Relaxed structures from a DFT study of self-trapped holes (a peroxide at charge +2) in amorphous In-Ga-Zn oxide (In:Ga:Zn = 5:1:6)

They can include metastable forms and reference structures, such as a clean host or a free molecule. Learned potentials proposed many of the starting structures, and made any amorphous part.

A periodic cell (Ga6In30O90Zn36, charge +2), relaxed in r2SCAN:
162
Lattice="12.7801 0 0 0 12.7801 0 0 0 12.7801" pbc="T T T"
Zn 11.754 1.496 0.188
Zn 1.968 5.932 0.222
Zn 8.352 6.949 0.164
Zn 9.8 4.039 0.354
O 12.254 9.995 0.365
O 4.366 12.668 0.44
O 7.341 0.111 0.475
In 11.726 6.335 0.758
Zn 5.321 6.988 0.867
O 5.31 9.003 0.976
O 10.767 12.688 1.012
O 0.198 2.548 1.196
O 5.468 2.76 1.175
Zn 6.851 4.104 1.21
In 8.88 1.155 1.263
Zn 3.333 9.521 1.398
In 5.851 11.852 1.516
O 8.505 3.149 1.786
O 0.819 5.651 1.754
O 8.436 7.805 1.838
O 1.538 8.642 1.843
In 8.758 9.804 1.841
O 1.329 12.413 1.888
O 10.841 4.744 2.013
O 6.22 5.768 2.184
O 11.441 7.617 2.407
In 12.389 9.455 2.395
Zn 1.058 1.459 2.601
O 4.265 10.764 2.639
Ga 5.08 2.051 2.806
Zn 12.677 4.211 2.793
O 7.114 10.699 2.785
O 10.45 10.404 2.897
Zn 10.678 12.378 3.022
O 3.237 1.524 3.14
O 1.793 11.688 3.105
Zn 7.74 6.713 3.166
In 1.864 6.887 3.193
In 5.571 9.176 3.226
O 5.752 0.364 3.312
O 9.002 0.511 3.314
O 3.998 7.673 3.42
In 9.454 3.951 3.458
O 2.939 5.115 3.461
O 12.279 0.422 3.723
In 4.884 5.722 3.816
O 0.806 2.887 3.941
Ga 10.995 6.705 3.934
In 3.774 12.351 3.9
O 5.083 3.36 4.09
Zn 7.482 12.203 4.128
O 9.26 5.969 4.188
In 2.834 3.3 4.393
O 12.332 5.544 4.388
O 6.67 7.714 4.391
O 12.638 10.073 4.38
Ga 0.427 11.809 4.449
O 7.941 3.126 4.666
O 10.735 3.057 4.842
Zn 10.436 9.849 4.859
Zn 12.282 1.837 5.086
O 1.814 7.666 5.178
O 8.502 10.41 5.194
O 11.063 8.009 5.264
O 5.088 9.767 5.289
In 9.194 1.598 5.386
Zn 3.699 8.33 5.373
Zn 0.23 8.625 5.645
O 5.034 5.288 5.82
In 6.363 3.649 5.855
In 7.118 9.031 5.949
O 7.704 0.124 5.977
O 3.713 12.303 5.976
O 10.472 12.757 5.967
Zn 8.744 6.125 6.07
In 11.993 4.595 6.22
O 0.632 12.211 6.173
O 2.981 2.599 6.265
Ga 9.155 11.549 6.544
O 12.409 2.583 6.913
O 10.697 10.228 6.879
Zn 4.966 11.024 6.917
O 7.462 5.072 7.038
O 1.127 4.875 7.124
O 10.408 5.646 7.145
O 8.54 7.855 7.051
In 4.22 1.272 7.238
O 3.828 7.522 7.156
Zn 11.794 11.869 7.325
Zn 5.452 6.136 7.386
In 10.676 8.056 7.404
O 9.047 2.271 7.465
In 1.897 6.746 7.464
In 2.072 11.708 7.532
O 5.957 2.438 7.553
O 0.212 8.178 7.555
O 6.24 9.683 7.735
In 1.584 2.862 7.805
In 7.436 0.886 8.051
Zn 10.939 2.021 8.117
O 3.403 10.301 8.246
O 5.51 12.577 8.184
O 2.417 0.812 8.281
In 8.937 4.29 8.326
O 8.537 11.69 8.284
Zn 4.713 8.683 8.461
O 11.278 0.298 8.841
Zn 7.74 7.601 8.841
O 0.471 11.252 8.862
O 5.919 6.855 9.045
O 3.422 3.031 9.146
Zn 12.617 9.443 9.14
Zn 7.162 10.637 9.151
O 10.535 3.389 9.55
O 10.877 8.45 9.509
Zn 5.533 3.031 9.624
O 12.442 5.835 9.594
O 2.664 6.368 9.569
O 8.764 6.071 9.662
Zn 9.764 12.299 9.736
O 0.648 2.256 9.793
Zn 0.092 0.188 9.934
O 7.571 3.523 9.871
Zn 4.811 12.453 10.041
O 8.336 0.807 10.08
O 7.87 9.051 10.107
Zn 2.602 1.503 10.18
Zn 3.028 4.486 10.281
In 2.839 10.14 10.336
In 10.658 6.435 10.437
Zn 1.003 6.928 10.431
In 12.412 3.947 10.494
O 4.553 8.915 10.483
O 1.132 8.956 10.557
O 2.964 12.197 10.611
Zn 9.121 2.484 10.669
O 5.032 4.719 10.734
O 5.48 1.412 10.768
In 7.087 5.326 10.824
In 4.453 6.822 10.751
O 6.226 11.271 10.779
O 10.596 11.148 11.05
In 9.653 9.313 11.162
Zn 7.046 0.222 11.388
O 1.568 4.518 11.601
In 6.368 9.35 11.769
O 0.15 0.026 11.942
O 11.207 4.927 11.98
O 6.496 7.15 11.955
O 2.722 1.713 12.14
O 10.123 7.495 12.192
O 0.486 7.225 12.339
O 9.99 2.167 12.411
Zn 4.705 1.715 12.532
Ga 0.968 9.008 12.534
Ga 11.601 11.604 12.512
O 2.418 10.216 12.555
Zn 1.528 3.013 12.749
O 8.078 5.005 12.672
O 3.647 6.712 12.703
O 8.261 9.928 12.652
In 2.368 12.407 12.69

A periodic cell (Ga6In30O90Zn36, charge +2), relaxed in HSE06:
162
Lattice="12.7801 0 0 0 12.7801 0 0 0 12.7801" pbc="T T T"
Zn 11.743 1.48 0.186
Zn 1.977 5.929 0.211
Zn 8.367 6.96 0.157
Zn 9.809 4.038 0.371
O 12.261 10.002 0.376
O 4.373 12.646 0.437
O 7.342 0.118 0.479
In 11.752 6.313 0.764
Zn 5.324 6.995 0.857
O 5.313 9.002 0.977
O 10.755 12.681 1.002
O 0.197 2.532 1.179
O 5.474 2.753 1.193
Zn 6.863 4.099 1.239
In 8.873 1.159 1.268
Zn 3.34 9.542 1.395
In 5.857 11.871 1.529
O 8.517 3.144 1.809
O 0.84 5.656 1.764
O 8.487 7.787 1.842
O 1.538 8.649 1.838
In 8.731 9.786 1.839
O 1.374 12.41 1.908
O 10.85 4.741 2.024
O 6.219 5.771 2.191
O 11.465 7.581 2.414
In 12.368 9.427 2.385
Zn 1.021 1.448 2.595
O 4.274 10.775 2.644
Ga 5.085 2.054 2.825
Zn 12.687 4.228 2.82
O 7.109 10.702 2.772
O 10.429 10.383 2.877
Zn 10.671 12.363 3.007
O 1.813 11.715 3.109
O 3.255 1.523 3.159
Zn 7.737 6.729 3.168
In 1.895 6.9 3.174
In 5.558 9.188 3.232
O 5.754 0.366 3.315
O 9.007 0.512 3.305
O 4.015 7.648 3.409
In 9.461 3.945 3.471
O 2.919 5.101 3.491
O 12.278 0.396 3.726
In 4.864 5.681 3.783
O 0.81 2.872 3.937
Ga 10.981 6.688 3.94
In 3.785 12.356 3.902
O 5.081 3.36 4.106
Zn 7.497 12.209 4.123
O 9.249 5.955 4.192
O 12.626 10.066 4.346
In 2.827 3.276 4.394
O 12.289 5.513 4.42
O 6.713 7.795 4.364
Ga 0.436 11.787 4.435
O 7.946 3.128 4.678
O 10.719 3.034 4.842
Zn 10.422 9.844 4.846
Zn 12.271 1.84 5.074
O 1.798 7.673 5.133
O 8.499 10.429 5.203
O 11.048 8.002 5.262
O 5.065 9.76 5.287
In 9.188 1.603 5.398
Zn 3.683 8.319 5.36
Zn 0.217 8.613 5.625
O 5.121 5.333 5.773
In 6.382 3.663 5.864
In 7.122 9.052 5.947
O 7.712 0.136 5.978
O 3.72 12.328 5.968
O 10.471 12.77 5.975
Zn 8.755 6.117 6.09
O 0.654 12.149 6.163
O 2.988 2.633 6.28
In 11.989 4.6 6.255
Ga 9.159 11.563 6.543
O 12.417 2.594 6.911
O 10.694 10.231 6.865
Zn 4.952 11.033 6.908
O 7.482 5.056 7.059
O 3.781 7.518 7.149
O 8.536 7.862 7.05
In 4.218 1.282 7.227
O 1.11 4.887 7.163
O 10.409 5.635 7.166
Zn 11.803 11.87 7.313
Zn 5.417 6.166 7.365
In 10.659 8.085 7.396
O 9.043 2.268 7.477
O 5.954 2.438 7.539
In 1.874 6.75 7.484
O 0.211 8.173 7.542
In 2.075 11.721 7.55
O 6.229 9.698 7.712
In 1.587 2.871 7.811
In 7.433 0.885 8.044
Zn 10.944 2.021 8.118
O 5.506 12.597 8.177
O 2.424 0.824 8.273
In 8.933 4.28 8.344
O 3.391 10.311 8.255
O 8.531 11.691 8.275
Zn 4.705 8.689 8.448
O 11.277 0.296 8.839
Zn 7.734 7.585 8.845
O 0.468 11.252 8.851
O 5.883 6.918 9.003
Zn 12.629 9.433 9.13
Zn 7.156 10.631 9.138
O 3.408 3.044 9.155
O 10.867 8.448 9.49
Zn 5.537 3.029 9.627
O 10.539 3.39 9.553
O 12.433 5.851 9.62
O 2.665 6.385 9.579
O 8.754 6.062 9.683
Zn 9.761 12.294 9.724
O 0.641 2.277 9.791
Zn 0.08 0.177 9.936
O 7.579 3.523 9.888
Zn 4.815 12.454 10.037
O 8.329 0.8 10.072
O 7.867 9.052 10.099
Zn 2.6 1.517 10.181
Zn 3.031 4.51 10.28
In 2.842 10.137 10.342
In 10.649 6.443 10.435
In 12.409 3.965 10.488
Zn 1.007 6.935 10.45
O 4.545 8.92 10.493
O 1.132 8.968 10.568
O 2.962 12.186 10.607
Zn 9.127 2.467 10.667
O 5.059 4.746 10.693
In 4.475 6.832 10.738
O 5.474 1.413 10.777
O 6.226 11.262 10.773
In 7.106 5.303 10.86
O 10.569 11.138 11.063
In 9.638 9.308 11.151
Zn 7.043 0.211 11.386
O 1.566 4.51 11.603
In 6.367 9.348 11.761
O 0.135 0.012 11.937
O 6.506 7.149 11.939
O 11.212 4.937 11.983
O 2.722 1.692 12.146
O 10.13 7.507 12.168
O 9.977 2.17 12.425
O 0.497 7.233 12.355
Zn 4.707 1.7 12.548
Ga 0.97 9.017 12.545
Ga 11.589 11.594 12.509
O 2.416 10.224 12.555
Zn 1.532 2.999 12.741
O 8.084 5.007 12.693
O 3.67 6.674 12.677
O 8.249 9.892 12.653
In 2.382 12.401 12.684

A periodic cell (Ga6In30O90Zn36), relaxed in r2SCAN:
162
Lattice="12.7801 0 0 0 12.7801 0 0 0 12.7801" pbc="T T T"
Zn 1.516 3.01 0.028
Zn 8.33 6.99 0.133
Zn 1.97 5.911 0.208
Zn 11.757 1.466 0.274
Zn 9.772 4.021 0.348
O 12.212 9.976 0.336
O 7.326 0.082 0.46
O 4.294 12.714 0.462
In 11.753 6.25 0.757
Zn 5.285 6.997 0.824
O 5.244 9.004 0.943
O 10.75 12.652 0.978
O 5.509 2.768 1.159
In 8.854 1.138 1.273
O 0.321 2.329 1.289
Zn 6.835 4.155 1.263
Zn 3.265 9.573 1.391
In 5.796 11.887 1.516
O 0.829 5.561 1.741
O 8.478 3.14 1.795
O 8.393 7.813 1.821
O 1.468 8.653 1.808
In 8.657 9.821 1.777
O 10.884 4.613 1.962
O 6.146 5.816 2.186
O 11.439 7.542 2.379
In 12.279 9.432 2.364
O 4.212 10.802 2.602
Zn 1.105 1.242 2.776
Ga 5.131 2.113 2.826
Zn 12.693 4.095 2.832
O 10.342 10.373 2.8
O 7.048 10.698 2.765
Zn 10.67 12.324 3.042
O 3.308 1.657 3.086
Zn 7.715 6.709 3.146
O 1.796 12.165 3.08
In 1.8 6.882 3.191
In 5.485 9.213 3.227
O 5.758 0.39 3.28
O 8.973 0.471 3.294
O 2.98 5.174 3.438
In 9.493 3.919 3.455
O 3.85 7.832 3.457
O 12.26 0.283 3.695
In 4.85 5.952 3.891
In 3.712 12.406 3.872
O 0.826 2.822 4.017
Ga 10.986 6.712 3.955
O 5.142 3.426 4.104
O 9.238 5.941 4.134
Zn 7.425 12.204 4.12
O 12.249 5.459 4.343
O 12.44 10.138 4.303
In 2.862 3.347 4.361
O 6.566 7.66 4.361
Ga 0.681 11.687 4.484
O 7.955 3.157 4.686
O 10.766 2.957 4.806
Zn 10.417 9.861 4.807
Zn 12.313 1.605 5.153
O 1.625 7.512 5.17
O 10.929 8.017 5.227
O 8.483 10.398 5.173
O 5.16 9.877 5.253
In 9.161 1.597 5.368
Zn 3.345 8.828 5.382
O 1.99 10.357 5.555
Zn 0.482 8.997 5.704
O 4.969 5.335 5.848
In 6.355 3.732 5.862
In 7.081 9.014 5.91
O 3.892 12.499 5.932
O 7.662 0.118 5.97
Zn 8.771 6.122 6.044
O 10.393 12.772 5.951
O 0.507 12.572 6.12
In 11.957 4.493 6.16
O 3.034 2.732 6.273
Ga 9.112 11.537 6.524
O 12.372 2.545 6.933
O 10.702 10.272 6.869
Zn 5.062 11.16 6.855
O 7.501 5.081 7.025
O 8.531 7.859 7.016
O 1.058 4.847 7.123
O 10.407 5.586 7.119
O 3.659 7.732 7.088
In 2.097 11.687 7.241
Zn 11.77 11.94 7.181
In 4.236 1.361 7.25
Zn 5.164 6.329 7.34
In 1.798 6.749 7.295
In 10.698 8.09 7.33
O 9.069 2.252 7.476
O 0.163 8.232 7.518
O 5.989 2.509 7.574
In 1.559 2.821 7.749
O 6.251 9.737 7.69
In 7.453 0.918 8.052
O 2.4 0.788 8.193
Zn 10.947 1.975 8.15
O 5.571 12.661 8.195
In 8.943 4.282 8.312
O 3.546 10.522 8.259
O 8.541 11.7 8.276
Zn 4.647 8.839 8.424
O 11.353 0.222 8.815
Zn 7.684 7.574 8.774
O 5.8 7.002 8.943
O 0.727 11.173 8.922
O 3.432 3.007 9.135
Zn 12.592 9.457 9.114
Zn 7.159 10.644 9.128
O 2.645 6.328 9.509
O 10.848 8.454 9.463
Zn 5.548 3.038 9.609
O 10.544 3.363 9.555
O 12.426 5.833 9.594
O 8.726 6.074 9.652
Zn 9.795 12.288 9.694
O 0.647 2.229 9.768
Zn 0.214 0.126 9.85
O 7.606 3.515 9.901
Zn 4.815 12.45 9.989
O 8.38 0.798 10.09
Zn 2.604 1.501 10.126
O 7.816 9.027 10.056
Zn 3.015 4.483 10.243
In 2.665 10.252 10.175
In 10.64 6.442 10.409
Zn 1.012 6.923 10.394
In 12.423 3.936 10.471
O 4.421 8.98 10.482
O 5.047 4.758 10.646
O 1.094 8.926 10.565
O 2.983 12.271 10.591
Zn 9.146 2.475 10.688
In 4.413 6.87 10.669
O 5.493 1.424 10.779
O 6.222 11.286 10.753
In 7.089 5.31 10.85
O 10.583 11.116 11.013
In 9.596 9.297 11.104
Zn 7.045 0.229 11.368
O 1.555 4.472 11.6
In 6.274 9.359 11.717
O 6.464 7.155 11.906
O 0.186 12.748 11.937
O 11.182 4.912 11.952
O 2.718 1.753 12.108
O 10.094 7.501 12.152
O 0.484 7.191 12.333
O 10.008 2.15 12.44
Zn 4.69 1.746 12.53
Ga 0.945 8.995 12.534
Ga 11.579 11.582 12.471
O 3.638 6.675 12.634
O 8.187 9.895 12.586
O 2.328 10.298 12.552
In 2.35 12.452 12.596
O 8.069 5.031 12.704

A periodic cell (Ga6In30O90Zn36, charge +1, net moment 1 μB), relaxed in HSE06:
162
Lattice="12.7801 0 0 0 12.7801 0 0 0 12.7801" pbc="T T T"
Zn 11.771 1.428 0.236
Zn 1.943 5.977 0.194
Zn 8.203 6.969 0.167
O 2.115 10.323 0.207
Zn 9.771 3.966 0.335
O 12.079 9.92 0.316
O 7.244 0.024 0.482
O 5.55 9.596 0.597
In 11.706 6.251 0.744
O 4.167 12.739 0.65
Zn 4.526 7.995 0.87
O 10.756 12.627 0.956
O 5.382 2.809 1.119
In 8.854 1.045 1.194
O 0.343 2.308 1.236
Zn 6.865 4.056 1.289
In 5.67 11.592 1.362
O 8.533 3.025 1.723
O 0.793 5.539 1.695
O 8.121 7.868 1.808
In 8.554 9.832 1.776
O 10.867 4.591 1.978
Zn 2.438 10.108 2.18
O 1.242 8.583 2.288
O 11.251 7.485 2.363
In 12.058 9.37 2.365
Zn 1.147 1.251 2.724
Ga 4.986 2.067 2.725
Zn 12.661 4.011 2.673
O 6.631 5.295 2.733
O 4.398 7.653 2.765
O 10.234 10.363 2.818
O 4.179 10.666 2.781
O 7.017 10.742 2.862
Zn 10.669 12.282 3.029
O 3.14 1.602 3.07
O 1.799 11.909 3.064
O 5.63 0.374 3.155
Zn 7.807 6.721 3.234
O 9.018 0.512 3.253
In 9.399 3.918 3.392
In 1.484 6.74 3.364
In 5.575 9.224 3.453
O 12.305 0.333 3.625
O 2.921 5.277 3.618
In 4.917 5.827 3.7
In 3.717 12.416 3.844
Zn 7.317 12.488 3.892
O 0.813 2.883 3.971
Ga 11.034 6.685 3.986
O 4.995 3.245 4.126
O 9.36 5.903 4.2
O 12.495 5.609 4.315
O 12.347 10.177 4.281
In 2.829 3.361 4.387
Ga 0.562 11.694 4.422
O 6.752 7.749 4.488
O 7.961 3.055 4.627
O 10.79 3.04 4.758
Zn 10.511 9.812 4.99
Zn 12.361 1.693 5.065
O 1.79 7.752 5.229
In 9.258 1.626 5.334
O 11.129 7.956 5.3
O 5.095 9.75 5.414
O 8.676 10.231 5.38
O 1.867 10.23 5.632
In 6.38 3.703 5.744
O 5.116 5.352 5.705
O 7.603 0.202 5.819
Zn 3.357 8.93 5.807
O 10.393 12.64 5.821
Zn 0.282 8.986 5.875
O 3.839 12.458 5.9
In 12.077 4.501 6.084
Zn 8.837 6.064 6.073
In 7.241 8.916 6.067
O 0.559 12.536 6.064
O 2.984 2.651 6.255
Ga 8.886 11.729 6.351
O 12.431 2.548 6.87
Zn 5.103 11.151 6.863
O 7.583 4.966 6.975
O 11.44 9.978 7.05
O 1.153 4.823 7.076
O 10.545 5.547 7.096
O 8.705 7.76 7.107
Zn 11.748 11.906 7.116
In 4.277 1.353 7.172
O 3.75 7.589 7.202
In 2.113 11.752 7.234
Zn 5.324 6.259 7.257
O 9.136 2.192 7.435
In 10.875 7.784 7.433
O 5.999 2.512 7.503
In 1.922 6.653 7.538
O 0.313 7.978 7.669
O 6.362 9.764 7.707
In 1.597 2.825 7.773
O 3.538 10.394 8.018
In 7.459 0.994 8.07
Zn 11.046 1.998 8.144
O 8.619 11.795 8.148
O 5.604 12.678 8.119
O 2.504 0.782 8.225
In 8.973 4.222 8.31
Zn 4.832 8.756 8.422
O 11.415 0.211 8.733
O 5.927 6.963 8.873
Zn 7.819 7.516 8.86
Zn 12.556 9.526 8.925
O 0.866 11.185 8.922
O 3.44 3.059 9.132
Zn 7.366 10.661 9.067
O 10.579 3.348 9.534
O 10.934 8.325 9.532
Zn 5.529 3.039 9.616
O 2.666 6.349 9.601
Zn 9.852 12.295 9.634
O 0.662 2.236 9.725
O 12.47 5.8 9.664
O 8.801 5.964 9.658
Zn 0.214 0.077 9.852
O 7.607 3.472 9.867
In 2.708 10.169 9.935
Zn 4.907 12.41 9.945
O 8.034 9.065 9.998
O 8.411 0.774 10.056
Zn 2.666 1.493 10.085
Zn 3.056 4.51 10.299
Zn 0.998 6.993 10.427
O 4.463 8.986 10.367
In 12.473 3.915 10.491
In 10.662 6.356 10.48
O 5.078 4.779 10.647
O 1.108 9.009 10.554
O 6.372 11.297 10.625
O 3.119 12.072 10.587
Zn 9.175 2.452 10.66
In 4.542 6.894 10.683
O 5.503 1.385 10.764
In 7.125 5.268 10.861
O 10.676 11.101 10.907
In 9.78 9.236 11.15
Zn 7.103 0.203 11.372
In 6.519 9.387 11.56
O 1.603 4.46 11.65
O 6.537 7.2 11.724
O 0.181 12.713 11.902
O 2.713 1.644 12.016
O 11.231 4.835 11.979
O 10.077 7.39 12.212
O 10.027 2.094 12.389
O 0.455 7.285 12.384
Ga 0.861 9.094 12.431
Ga 11.556 11.564 12.437
Zn 4.695 1.643 12.525
O 3.528 6.889 12.525
O 8.408 9.947 12.546
In 2.372 12.35 12.509
O 8.058 4.988 12.705
Zn 1.591 2.94 12.769
